Relaxed structures: Ti8CO4

One point defect at a time was put into Ti8CO4: Ti vacancy (next to 4 O); Ti vacancy (next to 3 O); Ti interstitial. The perfect cell has 26 atoms. Its lattice was held, and the atoms relaxed.

Ti8CO4 (P-4m2), relaxed in r2SCAN:
{"group": "P-4m2", "cell": {"a": 4.228, "c": 8.377}, "sites": [["C", "1a", 0, 0, 0], ["O", "1b", 0.5, 0.5, 0], ["O", "1c", 0.5, 0.5, 0.5], ["O", "2g", 0, 0.5, 0.7491], ["Ti", "2e", 0, 0, 0.2499], ["Ti", "2f", 0.5, 0.5, 0.2564], ["Ti", "2g", 0, 0.5, 0.4997], ["Ti", "2g", 0, 0.5, 0.9966]]}

Ti8CO4 (P-4m2), relaxed in PBEsol:
{"group": "P-4m2", "cell": {"a": 4.194, "c": 8.34}, "sites": [["C", "1a", 0, 0, 0], ["O", "1b", 0.5, 0.5, 0], ["O", "1c", 0.5, 0.5, 0.5], ["O", "2g", 0, 0.5, 0.7483], ["Ti", "2e", 0, 0, 0.2488], ["Ti", "2f", 0.5, 0.5, 0.2556], ["Ti", "2g", 0, 0.5, 0.5016], ["Ti", "2g", 0, 0.5, 0.9936]]}

A neutral Ti vacancy (next to 4 O) in Ti8CO4 (P-4m2), 26-atom cell, relaxed in r2SCAN:
25
Lattice="-4.2282 4.2282 0 -4.2282 -4.2282 0 4.2282 0 8.3768" pbc="T T T"
C -4.228 0 0.013
C 0 0 0.013
O -2.114 2.114 0.002
Ti -4.185 -2.114 0.105
Ti -4.272 2.114 0.105
O -4.224 -2.114 2.117
Ti -4.228 0 2.097
Ti 0 0 2.097
O -4.232 2.114 2.117
Ti -2.114 2.114 2.161
O -2.114 -2.114 4.113
Ti -2.114 -4.17 4.224
Ti -4.2 -2.114 4.154
Ti -0.028 -2.114 4.154
Ti -2.114 -0.058 4.224
O -2.114 2.114 4.172
Ti -2.114 -2.114 6.212
Ti -2.114 2.114 6.191
Ti -4.228 0 6.287
O -2.114 0.005 6.286
Ti 0 0 6.287
O 2.114 -0.005 6.286
Ti -2.114 0.012 8.316
Ti 2.114 -0.012 8.316
O -2.114 2.114 8.329

A neutral Ti vacancy (next to 4 O) in Ti8CO4 (P-4m2), 26-atom cell, relaxed in PBEsol:
25
Lattice="-4.1937 4.1937 0 -4.1937 -4.1937 0 4.1937 0 8.3401" pbc="T T T"
C -4.194 0 0.016
C 0 0 0.016
O -2.097 2.097 0.005
Ti -4.158 -2.097 0.115
Ti -4.229 2.097 0.115
O -4.171 -2.097 2.106
Ti -4.194 0 2.082
Ti 0 0 2.082
O -4.216 2.097 2.106
Ti -2.097 2.097 2.151
Ti -4.174 -2.097 4.116
O -2.097 -2.097 4.099
Ti -4.213 2.097 4.116
Ti -2.097 -4.138 4.205
Ti -2.097 -0.056 4.205
O -2.097 2.097 4.167
Ti -2.097 -2.097 6.194
O -2.097 0.003 6.244
O 2.097 -0.003 6.244
Ti -2.097 2.097 6.183
Ti -4.194 0 6.274
Ti 0 0 6.274
Ti -2.097 0.02 8.261
Ti 2.097 -0.02 8.261
O -2.097 2.097 8.31

A neutral Ti vacancy (next to 3 O) in Ti8CO4 (P-4m2), 26-atom cell, relaxed in r2SCAN:
25
Lattice="-4.2282 4.2282 0 -4.2282 -4.2282 0 4.2282 0 8.3768" pbc="T T T"
Ti -4.228 -2.114 0.035
C -4.228 -0.004 0.013
C 0 0.004 0.013
Ti -4.228 2.114 0.046
O -4.228 -2.114 2.131
Ti -4.228 -0.038 2.098
Ti 0 0.038 2.098
O -4.228 2.114 2.119
Ti -2.133 -2.114 2.166
Ti -2.095 2.114 2.166
O -2.134 -2.114 4.147
O -2.094 2.114 4.147
Ti 0 -2.114 4.196
Ti -2.114 0 4.19
Ti 2.114 0 4.19
Ti -2.187 -2.114 6.162
Ti -2.041 2.114 6.162
Ti 0 -0.155 6.323
O -2.114 0 6.274
O 2.114 0 6.274
Ti -4.228 0.155 6.323
Ti -2.114 0 8.358
Ti 2.114 0 8.358
O -2.092 2.114 8.365
O 2.092 2.114 8.365

A neutral Ti vacancy (next to 3 O) in Ti8CO4 (P-4m2), 26-atom cell, relaxed in PBEsol:
25
Lattice="-4.1937 4.1937 0 -4.1937 -4.1937 0 4.1937 0 8.3401" pbc="T T T"
C -4.194 -0.004 0.013
C 0 0.004 0.013
Ti -4.194 -2.097 0.062
Ti -4.194 2.097 0.067
O -4.194 -2.097 2.141
Ti -4.194 -0.04 2.082
Ti 0 0.04 2.082
O -4.194 2.097 2.109
Ti -2.106 -2.097 2.151
Ti -2.087 2.097 2.151
O -2.122 -2.097 4.129
O -2.072 2.097 4.129
Ti -2.097 0 4.193
Ti 2.097 0 4.193
Ti -4.194 2.097 4.153
Ti -2.172 -2.097 6.137
Ti -2.022 2.097 6.137
O -2.097 0 6.245
O 2.097 0 6.245
Ti 0 -0.127 6.296
Ti -4.194 0.127 6.296
Ti -2.097 0 8.296
Ti 2.097 0 8.296
O -2.081 2.097 8.324
O 2.081 2.097 8.324

A neutral Ti interstitial in Ti8CO4 (P-4m2), 26-atom cell, relaxed in r2SCAN:
27
Lattice="-4.2282 4.2282 0 -4.2282 -4.2282 0 4.2282 0 8.3768" pbc="T T T"
Ti -4.228 -2.129 0.053
C 0 0 0.115
Ti -4.228 2.129 0.053
O -4.228 -2.234 2.113
Ti -2.114 -2.114 2.118
Ti -4.228 0 2.08
Ti -1.053 0 2.097
Ti 1.053 0 2.097
Ti -2.114 2.114 2.118
O -4.228 2.234 2.113
O -2.114 -2.114 4.224
Ti 0 -1.894 4.162
Ti 0 1.894 4.162
O -2.114 2.114 4.224
Ti -5.955 0 4.269
Ti -2.501 0 4.269
Ti -2.114 -2.114 6.233
Ti -2.114 2.114 6.233
O -2.137 0 6.264
Ti 0 0 6.257
O 2.137 0 6.264
Ti -4.228 0 6.366
O -2.114 -2.114 8.297
Ti -2.04 0 8.256
Ti 2.04 0 8.256
O -2.114 2.114 8.297
C 0 0 8.37

A neutral Ti interstitial in Ti8CO4 (P-4m2), 26-atom cell, relaxed in PBEsol:
27
Lattice="-4.1937 4.1937 0 -4.1937 -4.1937 0 4.1937 0 8.3401" pbc="T T T"
Ti -4.194 -2.109 0.07
C 0 0 0.126
Ti -4.194 2.109 0.07
O -4.194 -2.182 2.105
Ti -2.097 -2.097 2.105
Ti -4.194 0 2.063
Ti -1.038 0 2.087
Ti 1.038 0 2.087
Ti -2.097 2.097 2.105
O -4.194 2.182 2.105
Ti 0 -1.875 4.13
Ti 0 1.875 4.13
O -2.097 -2.097 4.2
O -2.097 2.097 4.2
Ti -5.921 0 4.256
Ti -2.466 0 4.256
Ti -2.097 -2.097 6.211
O -2.115 0 6.228
Ti 0 0 6.237
O 2.115 0 6.228
Ti -2.097 2.097 6.211
Ti -4.194 0 6.344
Ti -2.033 0 8.2
Ti 2.033 0 8.2
O -2.097 -2.097 8.275
C 0 0 8.329
O -2.097 2.097 8.275
